Relaxed structures from a DFT study of these cases:
- bis(ethylcyclopentadienyl)ruthenium adsorbed on a full inhibitor layer of trimethoxy(propyl)silane (bound by Si(nPr)(OMe)3 + H* → SiC5H13O2* + CH4O; 2.8 per nm²), less one molecule per cell, on amorphous SiO2 with 4.1 OH per nm²
- bis(ethylcyclopentadienyl)ruthenium adsorbed on a full inhibitor layer of trimethoxy(propyl)silane (bound by Si(nPr)(OMe)3 + H* → SiC5H13O2* + CH4O; 2.8 per nm²) on amorphous SiO2 with 4.1 OH per nm²
- the reaction O-H* + Ru(EtCp)2 → O-Ru(EtCp)* + EtCpH (Ru(EtCp)2 = bis(ethylcyclopentadienyl)ruthenium) at a full inhibitor layer of trimethoxy(propyl)silane (bound by Si(nPr)(OMe)3 + H* → SiC5H13O2* + CH4O; 2.8 per nm²), less one molecule per cell, on amorphous SiO2 with 4.1 OH per nm²
- the reaction O-[C5H13O2Si]* + Ru(EtCp)2 → O-Ru(EtCp)* + [C5H13O2Si]EtCp (Ru(EtCp)2 = bis(ethylcyclopentadienyl)ruthenium) at a full inhibitor layer of trimethoxy(propyl)silane (bound by Si(nPr)(OMe)3 + H* → SiC5H13O2* + CH4O; 2.8 per nm²), less one molecule per cell, on amorphous SiO2 with 4.1 OH per nm²
- the reaction O-H* + Ru(EtCp)2 → O-Ru(EtCp)* + EtCpH (Ru(EtCp)2 = bis(ethylcyclopentadienyl)ruthenium) at a full inhibitor layer of trimethoxy(propyl)silane (bound by Si(nPr)(OMe)3 + H* → SiC5H13O2* + CH4O; 2.8 per nm²) on amorphous SiO2 with 4.1 OH per nm²
- the reaction O-[C5H13O2Si]* + Ru(EtCp)2 → O-Ru(EtCp)* + [C5H13O2Si]EtCp (Ru(EtCp)2 = bis(ethylcyclopentadienyl)ruthenium) at a full inhibitor layer of trimethoxy(propyl)silane (bound by Si(nPr)(OMe)3 + H* → SiC5H13O2* + CH4O; 2.8 per nm²) on amorphous SiO2 with 4.1 OH per nm²

They can include metastable forms and reference structures, such as a clean host or a free molecule. Learned potentials proposed many of the starting structures, and made any amorphous part.

A slab (C34H78O68RuSi33), relaxed in r2SCAN+rVV10 with the first 34 atoms held:
214
Lattice="12.0481 0 0 -0.1842 12.0409 0 0 0 32.5" pbc="T T F"
H 6.495 8.504 6
H 1.397 2.37 6.221
H 5.891 4.253 6.189
H 11.44 11.547 6.236
O 0.269 11.591 6.618
O 0.771 2.226 6.933
O 8.161 3.645 7.092
H 10.633 4.226 7.212
Si 6.606 3.958 7.436
Si 6.571 8.685 7.449
Si 0.771 0.764 7.654
O 7.192 10.182 7.744
H 2.94 4.14 7.884
Si 9.444 3.98 8.027
O 5.941 2.668 8.148
O 7.549 7.546 8.092
O 5.076 8.57 8.086
O 2.237 0.405 8.21
O 6.488 5.182 8.481
O 9.145 0.083 8.704
O 11.695 0.874 8.784
O 9.067 5.368 8.81
O 3.884 10.753 8.875
O 9.703 2.679 8.951
Si 7.654 6.183 8.968
Si 7.948 10.878 9.001
Si 3.326 0.06 9.347
Si 10.2 1.178 9.301
Si 4.285 9.267 9.312
O 8.806 9.659 9.647
O 2.968 8.441 9.835
O 6.863 11.426 10.101
O 5.329 9.28 10.562
O 2.308 11.819 10.685
Si 3.021 4.302 9.33
O 3.027 5.896 9.475
O 4.473 1.162 9.664
Si 5.365 2.513 9.662
O 4.385 3.742 9.993
O 1.805 3.601 10.145
O 7.312 6.465 10.519
Si 2.849 7.026 10.586
O 6.557 2.626 10.77
O 10.343 1.087 10.902
Si 9.199 9.479 11.216
O 1.406 6.777 11.292
O 10.672 10.041 11.482
O 11.751 3.263 11.56
O 4.127 7.045 11.6
Si 1.322 3.322 11.667
O 9.025 7.964 11.724
Si 7.108 11.475 11.717
O 9.065 3.163 11.822
Si 10.487 2.332 11.926
Si 4.981 8.405 11.922
Si 7.602 2.428 11.99
Si 7.68 7.086 11.962
Si 1.99 0.302 12.121
O 7.948 0.859 12.051
O 8.167 10.342 12.1
O 1.985 1.933 12.212
O 0.299 11.854 12.336
O 6.416 7.966 12.519
O 1.749 4.572 12.64
Si 1.192 6.109 12.766
Si 11.396 10.642 12.795
O 5.886 11.296 12.768
O 4.008 9.274 12.876
O 7.995 5.952 13.039
O 2.724 11.625 13.242
O 0.227 9.391 13.325
O 10.737 1.834 13.426
O 11.752 6.045 13.406
O 7.064 2.814 13.464
H 9.308 3.883 13.595
O 1.939 7.209 13.718
O 10.336 11.293 13.847
Si 3.336 10.296 13.939
Si 1.116 8.498 14.341
Si 5.896 11.367 14.413
Si 10.256 0.73 14.509
O 9.248 4.2 14.505
Si 8.561 5.669 14.541
H 5.247 4.801 14.568
H 4.401 3.243 14.711
O 8.713 1.098 14.844
Si 7.336 1.963 14.85
O 6.151 0.854 14.883
Si 11.319 6.452 14.949
O 9.735 6.749 14.906
H 4.365 7.618 14.933
O 2.265 9.503 14.864
O 4.478 10.8 14.947
H 3.528 4.751 15.041
C 4.493 4.249 15.134
O 7.033 10.453 15.096
H 1.674 1.911 15.166
H 9.731 9.249 15.256
O 0.077 7.822 15.375
O 7.407 5.731 15.65
H 2.683 0.605 15.844
O 11.111 0.87 15.848
H 6.993 6.618 15.778
C 4.773 7.677 15.944
O 6.155 8.026 15.885
O 11.729 5.301 15.99
C 2.194 1.56 16.064
O 7.153 2.873 16.147
H 2.959 2.289 16.329
C 9.584 9.492 16.306
H 4.693 6.698 16.413
Si 6.888 9.415 16.368
H 9.584 10.576 16.424
O 4.835 4.211 16.514
H 4.199 8.408 16.517
H 9.896 3.046 16.584
O 8.369 8.93 16.786
O 0.272 10.946 16.752
H 10.405 9.074 16.886
H 2.203 6.693 17.022
Si 0.009 0.443 17.108
O 1.3 1.439 17.162
Si 6.008 3.331 17.234
H 4.955 1.111 17.334
H 9.055 4.386 17.385
C 9.721 3.535 17.54
H 1.915 4.114 17.496
H 0.797 9.114 17.506
H 2.115 10.309 17.468
H 4.989 10.468 17.538
Si 11.847 5.193 17.638
H 9.315 6.795 17.653
C 1.046 10.165 17.657
H 3.483 5.82 17.829
C 5.997 10.141 17.818
C 2.456 6.166 17.953
H 6.993 6.24 18.033
H 9.181 0.157 18.058
C 5.295 1.843 18.075
O 10.959 3.927 18.129
C 1.552 4.937 18.121
H 6.527 11.051 18.125
H 9.223 2.843 18.222
O 11.305 6.604 18.268
H 3.335 2.672 18.449
O 6.685 4.222 18.412
H 6.098 1.352 18.641
C 9.934 6.869 18.55
C 11.188 0.594 18.731
C 6.484 5.582 18.741
H 5.418 8.241 18.677
H 0.835 10.424 18.7
H 9.835 10.809 18.718
H 5.419 5.834 18.757
H 11.037 1.662 18.909
H 9.854 7.891 18.924
H 2.982 8.033 18.938
C 9.674 11.883 18.863
C 4.144 2.213 19.021
C 5.926 9.158 18.997
H 3.255 0.244 19.091
C 2.384 7.137 19.125
H 1.599 4.568 19.152
H 9.563 6.185 19.318
H 1.357 7.446 19.323
H 6.94 8.855 19.282
H 11.877 0.27 19.522
H 4.486 2.975 19.729
H 6.894 5.752 19.738
C 3.596 1.017 19.785
H 4.19 10.057 19.932
H 2.775 6.667 20.032
H 9.273 4.222 20.141
C 9.182 0.074 20.209
C 5.199 9.735 20.203
H 8.069 11.544 20.291
H 4.362 0.578 20.428
H 8.951 1.131 20.36
H 2.745 1.298 20.411
H 11.722 3.168 20.498
H 5.725 10.609 20.596
H 6.692 2.864 20.848
H 5.11 9.002 21.007
H 9.652 11.81 21.03
C 9.652 3.798 21.057
H 10.99 7.38 21.093
C 10.947 3.224 21.245
H 8.286 7.008 21.232
H 8.907 8.656 21.31
C 8.311 7.912 21.844
C 6.547 2.97 21.925
H 1.194 6.154 21.875
H 7.296 8.302 21.929
H 7.271 5.001 22.005
H 5.5 3.228 22.102
C 11.166 6.961 22.071
C 8.918 3.681 22.28
H 6.743 2.001 22.39
C 7.484 4.042 22.487
C 0.318 6.308 22.485
C 11.019 2.74 22.586
Ru 10.709 4.896 22.616
H 11.866 2.249 23.04
C 9.772 3.022 23.222
C 10.246 6.966 23.17
C 8.898 7.614 23.217
H 7.297 4.182 23.556
C 0.152 5.903 23.843
H 8.217 6.971 23.783
H 8.975 8.549 23.786
H 9.507 2.777 24.24
C 10.896 6.305 24.263
H 0.883 5.387 24.445
H 10.469 6.151 25.242

A slab (C34H78O68RuSi33), relaxed in r2SCAN+rVV10 with the first 34 atoms held:
214
Lattice="12.0481 0 0 -0.1842 12.0409 0 0 0 32.5" pbc="T T F"
H 6.495 8.504 6
H 1.397 2.37 6.221
H 5.891 4.253 6.189
H 11.44 11.547 6.236
O 0.269 11.591 6.618
O 0.771 2.226 6.933
O 8.161 3.645 7.092
H 10.633 4.226 7.212
Si 6.606 3.958 7.436
Si 6.571 8.685 7.449
Si 0.771 0.764 7.654
O 7.192 10.182 7.744
H 2.94 4.14 7.884
Si 9.444 3.98 8.027
O 5.941 2.668 8.148
O 7.549 7.546 8.092
O 5.076 8.57 8.086
O 2.237 0.405 8.21
O 6.488 5.182 8.481
O 9.145 0.083 8.704
O 11.695 0.874 8.784
O 9.067 5.368 8.81
O 3.884 10.753 8.875
O 9.703 2.679 8.951
Si 7.654 6.183 8.968
Si 7.948 10.878 9.001
Si 3.326 0.06 9.347
Si 10.2 1.178 9.301
Si 4.285 9.267 9.312
O 8.806 9.659 9.647
O 2.968 8.441 9.835
O 6.863 11.426 10.101
O 5.329 9.28 10.562
O 2.308 11.819 10.685
Si 3.021 4.307 9.328
O 3.035 5.9 9.473
O 4.473 1.161 9.663
Si 5.363 2.513 9.659
O 4.381 3.74 9.994
O 1.798 3.616 10.139
O 7.317 6.463 10.521
Si 2.848 7.027 10.586
O 6.559 2.629 10.758
O 10.343 1.088 10.903
Si 9.199 9.482 11.218
O 1.401 6.776 11.284
O 10.665 10.063 11.491
O 11.75 3.266 11.556
O 4.122 7.048 11.606
Si 1.321 3.331 11.661
O 9.026 7.967 11.727
Si 7.109 11.476 11.718
O 9.063 3.171 11.806
Si 10.481 2.341 11.918
Si 4.981 8.408 11.923
O 7.943 0.864 12.048
Si 7.603 2.436 11.977
Si 7.682 7.083 11.967
Si 1.99 0.312 12.118
O 8.169 10.346 12.102
O 1.995 1.944 12.196
O 0.294 11.881 12.339
O 6.415 7.963 12.52
O 1.74 4.579 12.639
Si 1.183 6.117 12.762
Si 11.391 10.669 12.802
O 5.895 11.279 12.774
O 4.005 9.286 12.868
O 7.997 5.947 13.045
O 2.722 11.637 13.241
O 0.232 9.417 13.312
O 10.719 1.859 13.427
O 7.057 2.829 13.444
O 11.745 6.058 13.408
H 9.38 3.876 13.68
O 1.933 7.22 13.707
Si 3.337 10.307 13.935
O 10.342 11.321 13.869
Si 1.116 8.514 14.324
H 5.404 4.859 14.396
Si 5.902 11.358 14.42
Si 10.236 0.762 14.517
H 4.406 3.386 14.468
O 9.236 4.207 14.573
Si 8.557 5.684 14.555
H 3.657 4.971 14.726
O 8.691 1.122 14.844
Si 7.309 1.98 14.831
O 6.143 0.853 14.858
H 1.06 2.363 14.891
C 4.559 4.381 14.898
Si 11.309 6.485 14.948
O 9.727 6.776 14.892
H 4.44 7.74 14.881
O 2.269 9.508 14.854
O 4.479 10.801 14.946
O 7.03 10.448 15.129
H 2.584 1.467 15.153
O 0.07 7.855 15.359
H 9.715 9.371 15.383
C 1.87 2.166 15.6
O 7.407 5.748 15.665
H 2.384 3.106 15.808
H 7.014 6.636 15.843
O 11.058 0.939 15.874
C 4.78 7.719 15.917
O 11.745 5.335 15.988
O 6.171 8.029 15.979
O 7.077 2.904 16.109
O 4.781 4.319 16.3
H 4.638 6.713 16.308
Si 6.883 9.442 16.43
H 4.188 8.427 16.501
C 9.595 9.526 16.454
H 9.654 10.595 16.668
O 0.382 11.096 16.657
O 1.368 1.66 16.828
O 8.357 8.986 16.907
Si 0.143 0.603 16.997
H 4.581 1.263 17.018
H 2.28 6.553 16.99
H 10.397 9.007 16.974
H 9.523 2.978 17.116
Si 5.845 3.369 17.096
H 9.042 4.663 17.354
H 0.903 9.247 17.355
H 2.22 10.441 17.372
C 1.149 10.293 17.544
H 4.895 10.38 17.55
Si 11.746 5.322 17.636
H 9.05 0.32 17.775
C 5.017 1.877 17.814
C 9.524 3.804 17.827
H 1.716 4.111 17.801
C 5.935 10.184 17.835
H 3.429 5.728 18.014
C 2.424 6.157 18.004
O 11.076 6.783 17.961
H 5.76 6.129 18.052
H 6.362 11.166 18.065
O 10.865 4.092 18.223
H 5.79 1.25 18.277
H 3.098 2.691 18.338
C 1.403 5.047 18.278
H 7.503 5.96 18.312
O 6.427 4.189 18.37
C 6.522 5.578 18.609
H 0.927 10.519 18.593
C 11.636 0.79 18.75
H 8.948 3.529 18.712
H 3.048 8.097 18.772
H 5.548 8.311 18.847
C 9.152 0.231 18.861
H 11.319 1.83 18.877
C 3.948 2.24 18.851
H 10.581 10.845 18.926
H 3.089 0.258 18.994
C 2.348 7.294 19.015
H 1.346 7.725 19.055
C 5.988 9.287 19.082
H 9.563 7.341 19.238
C 10.654 7.266 19.224
H 8.234 11.542 19.211
H 0.504 0.699 19.346
H 8.9 1.201 19.294
H 7.033 9.088 19.341
C 10.378 11.865 19.271
H 1.362 4.821 19.35
H 11.069 8.266 19.38
H 4.34 2.998 19.536
C 3.471 1.041 19.656
H 6.378 5.752 19.678
H 6.912 2.058 19.964
H 10.978 6.619 20.045
H 2.592 6.933 20.018
H 4.215 10.082 20.046
H 4.29 0.618 20.241
C 5.266 9.891 20.278
H 2.674 1.318 20.351
H 10.423 11.83 20.365
H 10.542 3.09 20.528
H 9.02 5.297 20.556
H 5.715 10.846 20.564
C 6.812 2.095 21.035
H 5.305 9.226 21.144
H 5.588 3.941 21.327
C 10.153 3.572 21.411
C 9.357 4.758 21.428
H 7.781 7.183 21.385
H 7.937 0.294 21.751
C 6.115 3.105 21.762
C 7.351 1.171 21.981
H 6.565 6.128 22.105
Ru 8.217 3.142 22.33
C 7.325 6.879 22.33
C 10.363 3.165 22.761
C 9.075 5.1 22.792
H 6.834 7.755 22.756
H 10.93 2.306 23.084
C 6.213 2.819 23.16
C 6.984 1.617 23.289
C 8.363 6.317 23.293
H 9.109 7.092 23.509
C 9.701 4.104 23.609
H 5.464 4.638 23.936
H 7.241 1.127 24.215
C 5.551 3.595 24.254
H 7.89 6.079 24.25
H 4.523 3.228 24.371
H 9.687 4.084 24.689
H 7.297 3.869 25.499
C 6.268 3.521 25.596
H 6.298 2.497 25.974
H 5.761 4.133 26.343

A slab (C34H78O68RuSi33), relaxed in r2SCAN+rVV10 with the first 34 atoms held:
214
Lattice="12.0481 0 0 -0.1842 12.0409 0 0 0 32.5" pbc="T T F"
H 6.495 8.504 6
H 1.397 2.37 6.221
H 5.891 4.253 6.189
H 11.44 11.547 6.236
O 0.269 11.591 6.618
O 0.771 2.226 6.933
O 8.161 3.645 7.092
H 10.633 4.226 7.212
Si 6.606 3.958 7.436
Si 6.571 8.685 7.449
Si 0.771 0.764 7.654
O 7.192 10.182 7.744
H 2.94 4.14 7.884
Si 9.444 3.98 8.027
O 5.941 2.668 8.148
O 7.549 7.546 8.092
O 5.076 8.57 8.086
O 2.237 0.405 8.21
O 6.488 5.182 8.481
O 9.145 0.083 8.704
O 11.695 0.874 8.784
O 9.067 5.368 8.81
O 3.884 10.753 8.875
O 9.703 2.679 8.951
Si 7.654 6.183 8.968
Si 7.948 10.878 9.001
Si 3.326 0.06 9.347
Si 10.2 1.178 9.301
Si 4.285 9.267 9.312
O 8.806 9.659 9.647
O 2.968 8.441 9.835
O 6.863 11.426 10.101
O 5.329 9.28 10.562
O 2.308 11.819 10.685
Si 3.026 4.304 9.33
O 3.044 5.898 9.473
O 4.474 1.16 9.664
Si 5.368 2.51 9.664
O 4.387 3.739 9.995
O 1.805 3.615 10.147
O 7.304 6.468 10.515
Si 2.855 7.026 10.583
O 6.555 2.619 10.78
O 10.342 1.084 10.902
Si 9.192 9.472 11.216
O 1.409 6.781 11.279
O 11.746 3.264 11.548
O 10.662 10.043 11.476
O 4.124 7.051 11.607
Si 1.315 3.33 11.665
O 9.02 7.956 11.726
Si 7.106 11.469 11.719
O 9.064 3.158 11.827
Si 10.487 2.33 11.924
Si 4.979 8.411 11.927
O 7.955 0.849 12.05
Si 7.605 2.417 11.997
Si 7.671 7.081 11.962
Si 1.984 0.311 12.115
O 8.159 10.332 12.102
O 1.984 1.942 12.206
O 0.289 11.869 12.313
O 6.413 7.968 12.521
O 1.725 4.581 12.643
Si 1.174 6.121 12.75
Si 11.402 10.648 12.777
O 5.886 11.297 12.777
O 4.006 9.281 12.883
O 7.969 5.931 13.028
O 2.708 11.629 13.24
O 11.716 6.09 13.349
O 0.256 9.403 13.278
O 10.75 1.835 13.423
O 7.078 2.785 13.48
H 9.332 3.878 13.617
O 1.921 7.206 13.721
Si 3.324 10.304 13.939
O 10.361 11.287 13.854
Si 1.106 8.508 14.324
Si 5.895 11.343 14.424
Si 10.29 0.728 14.512
O 9.253 4.207 14.521
Si 8.538 5.665 14.532
H 5.284 4.743 14.56
H 4.502 3.151 14.682
O 6.195 0.82 14.917
O 8.747 1.076 14.855
Si 7.37 1.939 14.865
Si 11.278 6.489 14.892
O 9.694 6.775 14.865
O 2.252 9.508 14.863
H 3.558 4.615 14.99
H 4.264 7.617 14.975
O 4.459 10.816 14.95
H 1.785 1.734 15.143
C 4.542 4.159 15.109
O 6.992 10.371 15.093
O 0.03 7.857 15.335
H 9.765 9.315 15.307
O 7.387 5.703 15.642
O 11.164 0.882 15.839
H 6.942 6.567 15.798
H 2.784 0.471 15.912
O 11.696 5.332 15.918
O 6.055 7.964 15.945
C 4.654 7.694 15.991
C 2.289 1.434 16.07
O 7.206 2.859 16.157
H 3.047 2.18 16.309
Si 6.853 9.338 16.369
C 9.522 9.498 16.351
O 4.851 4.132 16.495
H 4.499 6.737 16.494
H 4.114 8.478 16.523
H 9.405 10.573 16.504
O 8.337 8.793 16.712
H 9.933 3.015 16.848
O 0.229 10.913 16.788
H 2.332 5.541 16.851
H 10.339 9.142 16.973
Si 0.038 0.437 17.112
O 1.375 1.37 17.156
Si 6.055 3.316 17.24
H 5.086 1.075 17.371
H 9.324 4.584 17.39
H 2.052 3.928 17.458
Si 0.044 5.242 17.517
H 2.066 10.259 17.504
H 0.733 9.079 17.558
H 5.053 10.475 17.634
C 9.889 3.7 17.695
C 1.862 4.985 17.673
H 9.696 6.98 17.748
C 0.996 10.129 17.698
H 5.808 6.083 17.94
C 6.059 10.1 17.857
H 9.196 0.508 17.969
C 5.414 1.814 18.112
O 11.21 4.022 18.139
H 6.645 10.982 18.146
H 7.551 6.133 18.254
O 11.702 6.654 18.253
O 6.683 4.261 18.399
H 3.463 2.631 18.534
H 9.353 3.231 18.522
C 6.609 5.664 18.55
C 10.358 6.95 18.619
C 11.218 0.681 18.724
H 6.247 1.348 18.655
H 5.427 8.222 18.728
H 0.794 10.402 18.739
H 9.614 11.085 18.725
C 9.787 0.136 18.816
H 11.227 1.759 18.917
H 3.583 5.155 18.948
H 3.344 0.177 19.029
C 2.511 5.373 19.005
C 6.014 9.098 19.023
C 4.269 2.132 19.079
H 10.341 7.935 19.088
H 2.417 6.454 19.155
H 7.027 8.728 19.218
H 9.986 6.212 19.337
H 11.831 0.247 19.524
H 6.408 5.893 19.599
C 3.707 0.897 19.768
H 4.617 2.849 19.831
H 1.893 3.563 20.026
C 9.103 0.529 20.119
H 4.387 9.987 20.144
H 8.088 0.127 20.179
H 9.045 1.614 20.214
C 1.898 4.643 20.193
C 5.423 9.681 20.298
H 4.472 0.403 20.371
H 2.87 1.149 20.423
H 10.777 3.755 20.392
H 0.865 4.954 20.365
H 8.236 4.867 20.601
H 5.981 10.563 20.623
H 7.645 3.251 20.855
H 9.662 0.161 20.983
H 11.73 7.142 20.987
H 8.79 7.274 20.962
H 10.013 9.487 20.958
H 2.454 4.838 21.114
H 5.444 8.954 21.113
H 8.263 9.711 21.065
C 10.57 3.611 21.444
C 8.02 4.136 21.385
C 9.136 9.313 21.586
H 6.043 4.951 21.739
C 8.97 7.823 21.892
C 11.465 7.037 22.03
C 9.298 3.793 22.082
H 0.522 3.014 22.262
C 6.927 4.657 22.308
C 11.523 3.217 22.434
H 8.085 7.672 22.515
H 9.273 9.885 22.505
C 10.167 7.268 22.598
Ru 10.754 5.19 22.918
H 7.278 5.52 22.878
H 6.616 3.89 23.02
H 1.352 6.396 22.961
C 0.308 6.646 23.078
C 9.482 3.515 23.477
C 10.85 3.16 23.693
C 10.273 7.011 24.005
H 8.719 3.571 24.238
C 11.618 6.628 24.301
H 11.297 2.903 24.642
H 9.464 7.096 24.716
H -0.043 6.365 25.274

A slab (C20H60O68Si33), relaxed in r2SCAN+rVV10 with the first 34 atoms held:
181
Lattice="12.0481 0 0 -0.1842 12.0409 0 0 0 30" pbc="T T F"
H 6.495 8.504 6
H 1.397 2.37 6.221
H 5.891 4.253 6.189
H 11.44 11.547 6.235
O 0.269 11.591 6.618
O 0.771 2.226 6.933
O 8.161 3.645 7.092
H 10.633 4.226 7.212
Si 6.606 3.958 7.436
Si 6.571 8.685 7.449
Si 0.771 0.764 7.654
O 7.192 10.182 7.744
H 2.94 4.14 7.884
Si 9.444 3.98 8.027
O 5.941 2.668 8.148
O 7.549 7.546 8.092
O 5.076 8.57 8.086
O 2.237 0.405 8.21
O 6.488 5.182 8.481
O 9.145 0.083 8.704
O 11.695 0.874 8.784
O 9.067 5.368 8.81
O 3.884 10.753 8.875
O 9.703 2.679 8.951
Si 7.654 6.183 8.968
Si 7.948 10.878 9.001
Si 3.326 0.06 9.346
Si 10.2 1.178 9.301
Si 4.285 9.267 9.312
O 8.806 9.659 9.647
O 2.968 8.441 9.835
O 6.863 11.426 10.101
O 5.329 9.28 10.562
O 2.308 11.819 10.685
Si 3.025 4.304 9.33
O 3.041 5.898 9.472
O 4.474 1.161 9.663
Si 5.367 2.511 9.664
O 4.386 3.74 9.994
O 1.805 3.615 10.147
O 7.308 6.466 10.517
Si 2.855 7.026 10.583
O 6.554 2.622 10.779
O 10.34 1.085 10.902
Si 9.194 9.474 11.216
O 1.409 6.78 11.281
O 11.746 3.264 11.549
O 10.664 10.047 11.477
O 4.127 7.048 11.604
Si 1.315 3.33 11.666
O 9.022 7.958 11.726
Si 7.106 11.47 11.719
O 9.061 3.16 11.825
Si 10.484 2.333 11.922
Si 4.981 8.409 11.926
Si 7.602 2.42 11.997
Si 7.674 7.081 11.963
Si 1.987 0.311 12.116
O 7.951 0.852 12.05
O 8.162 10.336 12.102
O 1.986 1.943 12.207
O 0.291 11.872 12.317
O 6.415 7.968 12.52
O 1.725 4.581 12.644
Si 1.176 6.121 12.753
Si 11.404 10.651 12.779
O 5.887 11.291 12.776
O 4.007 9.277 12.883
O 7.972 5.935 13.034
O 2.714 11.628 13.238
O 0.258 9.405 13.278
O 10.744 1.837 13.421
O 11.718 6.091 13.354
O 7.074 2.79 13.479
H 9.337 3.881 13.627
O 1.925 7.208 13.72
Si 3.327 10.302 13.938
O 10.363 11.289 13.858
Si 1.109 8.51 14.323
Si 5.899 11.339 14.423
Si 10.283 0.731 14.51
O 9.25 4.209 14.53
Si 8.541 5.669 14.54
H 5.268 4.798 14.603
H 4.52 3.189 14.71
O 8.738 1.075 14.849
O 6.189 0.818 14.91
Si 7.362 1.94 14.863
Si 11.283 6.493 14.897
O 9.699 6.777 14.872
O 2.255 9.509 14.864
H 3.547 4.63 15.045
H 4.253 7.594 15.031
O 4.464 10.808 14.951
H 1.77 1.731 15.103
O 7.001 10.373 15.092
C 4.542 4.193 15.151
O 0.034 7.862 15.335
H 9.812 9.316 15.348
O 7.39 5.707 15.651
O 11.147 0.898 15.84
H 6.949 6.571 15.811
H 2.767 0.474 15.885
O 11.707 5.339 15.924
C 2.28 1.443 16.03
C 4.663 7.691 16.038
O 6.061 7.97 15.955
O 7.195 2.854 16.159
H 3.045 2.188 16.25
Si 6.866 9.341 16.371
C 9.541 9.494 16.386
O 4.864 4.157 16.534
H 9.421 10.57 16.54
H 4.527 6.743 16.562
H 4.128 8.483 16.565
O 8.347 8.788 16.712
O 0.219 10.945 16.8
H 9.912 3.069 16.878
H 2.342 5.592 16.93
H 10.341 9.134 17.029
Si 0.035 0.473 17.107
O 1.374 1.404 17.124
H 5.063 1.057 17.317
Si 6.051 3.295 17.256
H 2.035 3.95 17.439
H 9.321 4.649 17.399
Si 0.033 5.271 17.53
H 2.077 10.316 17.481
H 0.762 9.117 17.554
H 5.071 10.475 17.641
C 9.87 3.76 17.72
C 1.847 4.996 17.706
C 1.013 10.17 17.693
C 6.083 10.114 17.858
H 9.196 0.67 17.98
H 9.67 7.109 18.024
C 5.378 1.779 18.08
H 5.829 6.042 18.111
H 6.661 11.007 18.129
O 11.19 4.07 18.173
H 7.595 6.042 18.246
O 11.707 6.701 18.235
O 6.695 4.188 18.447
H 3.418 2.589 18.468
H 9.321 3.307 18.545
H 6.195 1.298 18.633
C 6.677 5.589 18.628
C 11.228 0.747 18.721
H 0.825 10.438 18.739
H 9.567 11.204 18.683
C 9.78 0.25 18.809
C 10.435 6.996 18.799
H 5.498 8.233 18.754
H 3.311 0.121 18.933
H 11.273 1.825 18.913
C 4.212 2.085 19.026
H 3.526 5.075 19.049
C 6.062 9.128 19.037
C 2.456 5.307 19.077
H 7.083 8.788 19.239
H 2.371 6.38 19.275
H 10.517 7.939 19.342
H 11.826 0.287 19.517
H 10.127 6.212 19.497
C 3.638 0.841 19.688
H 6.589 5.796 19.697
H 4.542 2.793 19.793
H 1.802 3.457 20.001
C 9.116 0.617 20.131
H 4.415 10.009 20.134
H 8.087 0.254 20.178
C 1.793 4.53 20.208
H 4.385 0.353 20.318
H 2.774 1.082 20.312
H 9.095 1.701 20.271
H 0.749 4.827 20.332
C 5.453 9.715 20.303
H 5.999 10.606 20.623
H 9.662 0.186 20.974
H 5.471 8.996 21.124
H 2.303 4.696 21.159
